Relaxed surfaces of Mg2NiZn3 (R-3m)

Miller indices refer to the conventional cell with roughly a = 5.1 Å, c = 12.4 Å. A slab's termination, or an adsorbate's site, needn't be the most stable one. Unless it was free, the lattice is the bulk crystal's, which may come from another functional.

A (10-11) slab (4 Mg, 2 Ni and 6 Zn atoms), relaxed in RPBE with the first 6 atoms held:
12
Lattice="5.1368 0 0 -2.5482 4.4602 0 0 0 21.1735" pbc="T T F"
Zn 0.02 1.479 9.806
Ni 2.589 1.479 9.806
Zn 1.314 3.709 9.806
Mg -1.211 3.684 11.368
Zn 1.314 2.218 11.91
Mg 3.84 0.753 12.451
Mg 1.331 2.209 7.29
Zn 3.815 0.767 7.575
Mg -1.256 3.71 8.247
Ni -0.033 3 13.736
Zn 1.296 0.723 14.129
Zn 2.604 2.977 14.129

A (10-11) slab (4 Mg, 2 Ni and 6 Zn atoms), relaxed in RPBE with the first 6 atoms held:
12
Lattice="5.1368 0 0 -2.5482 4.4602 0 0 0 21.1735" pbc="T T F"
Mg 1.331 2.209 6.04
Zn 3.815 0.767 6.325
Mg -1.256 3.71 6.997
Zn 0.02 1.479 8.556
Ni 2.589 1.479 8.556
Zn 1.314 3.709 8.556
Mg -1.191 3.673 10.106
Zn 1.383 2.178 10.665
Mg 3.86 0.741 11.35
Ni 0.007 2.977 12.492
Zn 1.322 0.703 12.902
Zn 2.634 2.964 12.902

A (10-11) slab (4 Mg, 2 Ni and 6 Zn atoms), relaxed in RPBE with the first 6 atoms held:
12
Lattice="5.1368 0 0 -2.5482 4.4602 0 0 0 21.1735" pbc="T T F"
Zn 1.296 0.723 5.794
Zn 2.604 2.977 5.794
Ni -0.033 3 6.187
Mg 3.84 0.753 7.472
Zn 1.314 2.218 8.014
Mg -1.211 3.684 8.556
Ni 2.573 1.488 10.058
Zn 0.002 1.469 10.16
Zn 1.315 3.73 10.16
Mg -1.265 3.716 11.689
Zn 3.777 0.789 12.367
Mg 1.317 2.217 12.65

A (10-11) slab with H added as an adsorbate (1 H, 4 Mg, 2 Ni and 6 Zn atoms), relaxed in RPBE with the first 6 atoms held:
13
Lattice="5.1368 0 0 -2.5482 4.4602 0 0 0 21.1735" pbc="T T F"
Mg 1.331 2.209 6.04
Zn 3.815 0.767 6.325
Mg -1.256 3.71 6.997
Zn 0.02 1.479 8.556
Ni 2.589 1.479 8.556
Zn 1.314 3.709 8.556
Mg -1.186 3.688 10.113
Zn 1.384 2.175 10.664
Mg 3.881 0.808 11.363
Ni 0.07 3.09 12.523
Zn 1.345 0.758 12.909
Zn 2.648 3.034 12.885
H 0.96 4.122 13.29

A (10-11) slab with H added as an adsorbate (1 H, 4 Mg, 2 Ni and 6 Zn atoms), relaxed in RPBE with the first 6 atoms held:
13
Lattice="5.1368 0 0 -2.5482 4.4602 0 0 0 21.1735" pbc="T T F"
Mg 1.331 2.209 6.04
Zn 3.815 0.767 6.325
Mg -1.256 3.71 6.997
Zn 0.02 1.479 8.556
Ni 2.589 1.479 8.556
Zn 1.314 3.709 8.556
Mg -1.188 3.671 10.118
Zn 1.383 2.179 10.667
Mg 3.857 0.743 11.359
Ni -0.012 2.988 12.536
Zn 1.29 0.743 12.87
Zn 2.583 2.971 12.87
H -0.861 3.481 13.788

A (10-11) slab with H added as an adsorbate (1 H, 4 Mg, 2 Ni and 6 Zn atoms), relaxed in RPBE with the first 6 atoms held:
13
Lattice="5.1368 0 0 -2.5482 4.4602 0 0 0 21.1735" pbc="T T F"
Zn 1.296 0.723 5.794
Zn 2.604 2.977 5.794
Ni -0.033 3 6.187
Mg 3.84 0.753 7.472
Zn 1.314 2.218 8.014
Mg -1.211 3.684 8.556
Ni 2.585 1.481 10.043
Zn 0.001 1.475 10.206
Zn 1.309 3.728 10.206
Mg -1.254 3.709 11.605
Zn 3.844 0.75 12.429
Mg 1.369 2.187 12.66
H 2.838 1.334 13.659

A (02-21) slab (16 Mg, 8 Ni and 24 Zn atoms), relaxed in RPBE:
48
Lattice="8.8855 0 0 2.993 9.8701 0 0 0 23.1141" pbc="T T F"
Ni 8.857 0.014 7.666
Zn 2.305 0.65 8.145
Zn 6.571 0.689 8.091
Mg 5.897 3.607 8.104
Zn 8.071 5.637 8.145
Mg 7.374 8.537 8.126
Zn 3.122 3.142 8.222
Zn 3.83 5.527 8.237
Zn 4.537 8.059 8.163
Mg 8.914 2.616 8.482
Mg 10.451 7.684 8.478
Ni 4.456 1.295 9.394
Ni 5.954 6.333 9.423
Mg 8.829 0.022 10.235
Mg 10.334 4.945 10.168
Zn 2.207 2.045 10.396
Zn 7.442 4.481 10.445
Zn 3.672 6.954 10.408
Zn 6.644 2.019 10.476
Zn 8.223 6.942 10.456
Zn 8.919 9.423 10.495
Mg 4.479 4.025 10.813
Mg 5.989 8.965 10.774
Ni 8.878 2.683 11.538
Ni 10.389 7.641 11.576
Mg 4.393 1.359 12.34
Mg 5.903 6.299 12.301
Zn 1.463 0.901 12.619
Zn 3.738 8.305 12.638
Zn 2.159 3.382 12.658
Zn 6.71 3.37 12.706
Zn 2.94 5.843 12.669
Zn 8.175 8.279 12.718
Mg 7.445 0.432 12.879
Mg 8.934 5.378 12.946
Ni 4.428 3.99 13.691
Ni 5.926 9.029 13.72
Mg 8.816 2.639 14.637
Mg 10.354 7.708 14.632
Zn 6.552 4.796 14.877
Zn 7.26 7.182 14.892
Mg 3.008 1.787 14.988
Zn 5.845 2.265 14.952
Zn 2.311 4.687 14.969
Mg 4.485 6.717 15.01
Zn 3.811 9.635 15.023
Zn 8.077 9.674 14.969
Ni 7.417 0.44 15.448

A (02-21) slab with H added as an adsorbate (1 H, 16 Mg, 8 Ni and 24 Zn atoms), relaxed in RPBE with the first 27 atoms held:
49
Lattice="8.8855 0 0 2.993 9.8701 0 0 0 23.1141" pbc="T T F"
Ni 8.857 0.014 6.416
Zn 6.571 0.689 6.841
Zn 2.305 0.65 6.895
Mg 5.897 3.607 6.854
Zn 8.071 5.637 6.895
Zn 4.537 8.059 6.913
Mg 7.374 8.537 6.876
Zn 3.122 3.142 6.972
Zn 3.83 5.527 6.987
Mg 8.914 2.616 7.232
Mg 10.451 7.684 7.228
Ni 4.456 1.295 8.144
Ni 5.954 6.333 8.173
Mg 10.334 4.945 8.918
Mg 8.829 0.022 8.985
Zn 2.207 2.045 9.146
Zn 6.644 2.019 9.226
Zn 7.442 4.481 9.195
Zn 8.223 6.942 9.206
Zn 3.672 6.954 9.158
Zn 8.919 9.423 9.245
Mg 5.989 8.965 9.524
Mg 4.479 4.025 9.563
Ni 8.878 2.683 10.288
Ni 10.389 7.641 10.326
Mg 4.393 1.359 11.09
Mg 5.903 6.299 11.051
Zn 1.443 0.909 11.411
Zn 2.161 3.377 11.417
Zn 2.945 5.846 11.436
Zn 3.746 8.314 11.412
Zn 6.711 3.377 11.459
Zn 8.171 8.281 11.478
Mg 7.446 0.434 11.64
Mg 8.936 5.384 11.712
Ni 4.433 4.002 12.454
Ni 5.952 9.069 12.516
Mg 8.813 2.675 13.412
Mg 10.363 7.709 13.39
Zn 6.575 4.806 13.625
Mg 3.07 1.79 13.743
Zn 5.879 2.276 13.699
Zn 2.288 4.658 13.726
Zn 7.253 7.204 13.675
Zn 8.165 9.682 13.706
Mg 4.481 6.658 13.783
Zn 3.867 9.519 13.817
Ni 7.507 0.482 14.237
H 8.897 0.918 14.871

A (02-21) slab with H added as an adsorbate (1 H, 16 Mg, 8 Ni and 24 Zn atoms), relaxed in RPBE with the first 27 atoms held:
49
Lattice="8.8855 0 0 2.993 9.8701 0 0 0 23.1141" pbc="T T F"
Ni 8.857 0.014 6.416
Zn 6.571 0.689 6.841
Zn 2.305 0.65 6.895
Mg 5.897 3.607 6.854
Zn 8.071 5.637 6.895
Zn 4.537 8.059 6.913
Mg 7.374 8.537 6.876
Zn 3.122 3.142 6.972
Zn 3.83 5.527 6.987
Mg 8.914 2.616 7.232
Mg 10.451 7.684 7.228
Ni 4.456 1.295 8.144
Ni 5.954 6.333 8.173
Mg 10.334 4.945 8.918
Mg 8.829 0.022 8.985
Zn 2.207 2.045 9.146
Zn 6.644 2.019 9.226
Zn 7.442 4.481 9.195
Zn 8.223 6.942 9.206
Zn 3.672 6.954 9.158
Zn 8.919 9.423 9.245
Mg 5.989 8.965 9.524
Mg 4.479 4.025 9.563
Ni 8.878 2.683 10.288
Ni 10.389 7.641 10.326
Mg 4.393 1.359 11.09
Mg 5.903 6.299 11.051
Zn 1.459 0.905 11.375
Zn 2.145 3.382 11.426
Zn 2.94 5.84 11.42
Zn 3.732 8.306 11.414
Zn 6.712 3.38 11.452
Zn 8.182 8.293 11.49
Mg 7.443 0.428 11.644
Mg 8.926 5.38 11.729
Ni 4.418 3.988 12.429
Ni 5.924 9.036 12.503
Mg 8.788 2.61 13.418
Mg 10.356 7.68 13.426
Zn 6.523 4.77 13.642
Zn 7.215 7.146 13.61
Zn 5.861 2.238 13.656
Zn 2.292 4.704 13.731
Mg 3.008 1.819 13.752
Mg 4.469 6.698 13.771
Zn 3.8 9.651 13.78
Zn 8.009 9.668 13.796
Ni 7.359 0.333 14.234
H 9.539 9.001 14.866

A (11-23) slab (16 Mg, 8 Ni and 24 Zn atoms), relaxed in RPBE:
48
Lattice="5.1368 0 0 0.0404 17.0975 0 0 0 23.1015" pbc="T T F"
Zn 3.714 2.032 7.281
Zn 0.069 3.937 8.104
Mg 3.873 6.563 8.08
Mg 1.278 14.973 8.068
Zn 3.81 16.748 8.103
Zn 1.309 8.341 8.212
Zn 2.546 12.293 8.218
Mg 1.298 1.177 8.422
Ni 2.699 3.914 8.479
Mg 4.005 9.775 8.498
Ni 0.109 12.416 8.587
Zn 3.873 14.374 9.219
Zn 1.334 5.877 9.257
Mg 3.829 1.961 10.234
Mg 1.318 10.5 10.23
Zn 5.168 16.361 10.329
Zn 1.293 3.515 10.447
Zn 2.632 7.792 10.417
Ni 2.605 16.297 10.396
Ni 0.061 7.748 10.491
Zn 3.884 12.062 10.552
Mg 3.94 5.033 10.729
Mg 1.381 13.548 10.765
Zn 1.295 1.159 11.524
Zn 3.922 9.704 11.578
Mg 3.876 14.414 12.336
Mg 1.277 5.831 12.372
Zn 1.374 15.899 12.549
Ni 0.019 3.115 12.611
Zn 2.586 3.072 12.685
Zn 3.925 7.349 12.655
Ni 2.653 11.664 12.706
Zn 0.09 11.6 12.773
Mg 3.9 0.364 12.872
Mg 1.388 8.903 12.868
Zn 3.883 4.986 13.845
Zn 1.385 13.587 13.883
Ni 5.148 15.545 14.514
Mg 1.212 1.089 14.604
Ni 2.519 6.949 14.623
Mg 3.919 9.687 14.679
Zn 3.908 2.522 14.89
Zn 2.712 15.668 14.884
Mg 1.344 4.3 15.022
Zn 5.148 6.927 14.998
Zn 1.448 11.213 14.999
Mg 3.98 12.988 15.033
Zn 1.504 8.832 15.82

A (11-23) slab with H added as an adsorbate (1 H, 16 Mg, 8 Ni and 24 Zn atoms), relaxed in RPBE with the first 27 atoms held:
49
Lattice="5.1368 0 0 0.0404 17.0975 0 0 0 23.1015" pbc="T T F"
Zn 3.714 2.032 6.031
Mg 3.873 6.563 6.83
Mg 1.278 14.973 6.818
Zn 0.069 3.937 6.854
Zn 3.81 16.748 6.853
Zn 1.309 8.341 6.962
Zn 2.546 12.293 6.968
Mg 1.298 1.177 7.172
Ni 2.699 3.914 7.229
Mg 4.005 9.775 7.248
Ni 0.109 12.416 7.337
Zn 1.334 5.877 8.007
Zn 3.873 14.374 7.969
Mg 3.829 1.961 8.984
Mg 1.318 10.5 8.98
Ni 2.605 16.297 9.146
Zn 5.168 16.361 9.079
Zn 1.293 3.515 9.197
Ni 0.061 7.748 9.241
Zn 2.632 7.792 9.167
Zn 3.884 12.062 9.302
Mg 3.94 5.033 9.479
Mg 1.381 13.548 9.515
Zn 1.295 1.159 10.274
Zn 3.922 9.704 10.328
Mg 1.277 5.831 11.122
Mg 3.876 14.414 11.086
Zn 1.353 15.901 11.33
Ni 0.016 3.107 11.363
Zn 2.581 3.083 11.426
Zn 3.929 7.356 11.403
Zn 0.11 11.605 11.516
Ni 2.677 11.666 11.469
Mg 3.886 0.365 11.605
Mg 1.395 8.904 11.618
Zn 3.886 4.992 12.588
Zn 1.431 13.588 12.602
Mg 1.187 1.116 13.342
Ni 5.116 15.494 13.324
Ni 2.526 6.953 13.367
Mg 3.932 9.692 13.424
Zn 3.885 2.536 13.632
Zn 0.024 6.938 13.729
Zn 1.461 11.214 13.747
Zn 2.655 15.75 13.656
Mg 1.345 4.31 13.765
Mg 4.028 12.961 13.763
H 4.172 15.059 14.546
Zn 1.519 8.834 14.577

A (11-23) slab with H added as an adsorbate (1 H, 16 Mg, 8 Ni and 24 Zn atoms), relaxed in RPBE with the first 27 atoms held:
49
Lattice="5.1368 0 0 0.0404 17.0975 0 0 0 23.1015" pbc="T T F"
Zn 3.714 2.032 6.031
Mg 3.873 6.563 6.83
Mg 1.278 14.973 6.818
Zn 0.069 3.937 6.854
Zn 3.81 16.748 6.853
Zn 1.309 8.341 6.962
Zn 2.546 12.293 6.968
Mg 1.298 1.177 7.172
Ni 2.699 3.914 7.229
Mg 4.005 9.775 7.248
Ni 0.109 12.416 7.337
Zn 1.334 5.877 8.007
Zn 3.873 14.374 7.969
Mg 3.829 1.961 8.984
Mg 1.318 10.5 8.98
Ni 2.605 16.297 9.146
Zn 5.168 16.361 9.079
Zn 1.293 3.515 9.197
Ni 0.061 7.748 9.241
Zn 2.632 7.792 9.167
Zn 3.884 12.062 9.302
Mg 3.94 5.033 9.479
Mg 1.381 13.548 9.515
Zn 1.295 1.159 10.274
Zn 3.922 9.704 10.328
Mg 1.277 5.831 11.122
Mg 3.876 14.414 11.086
Zn 1.375 15.89 11.292
Zn 2.601 3.093 11.374
Zn 3.934 7.357 11.403
Ni 0.03 3.07 11.473
Zn 0.089 11.605 11.517
Ni 2.652 11.662 11.459
Mg 3.897 0.361 11.608
Mg 1.391 8.9 11.613
Zn 3.883 5.002 12.554
Zn 1.382 13.586 12.634
Mg 1.217 1.098 13.319
Ni 5.14 15.546 13.252
Ni 2.52 6.939 13.369
Mg 3.92 9.687 13.416
Zn 3.93 2.521 13.625
Zn 2.709 15.669 13.6
Zn 0.018 6.922 13.74
Zn 1.439 11.199 13.74
Mg 1.365 4.285 13.751
Mg 3.971 12.981 13.767
H 2.434 2.49 14.505
Zn 1.512 8.823 14.575
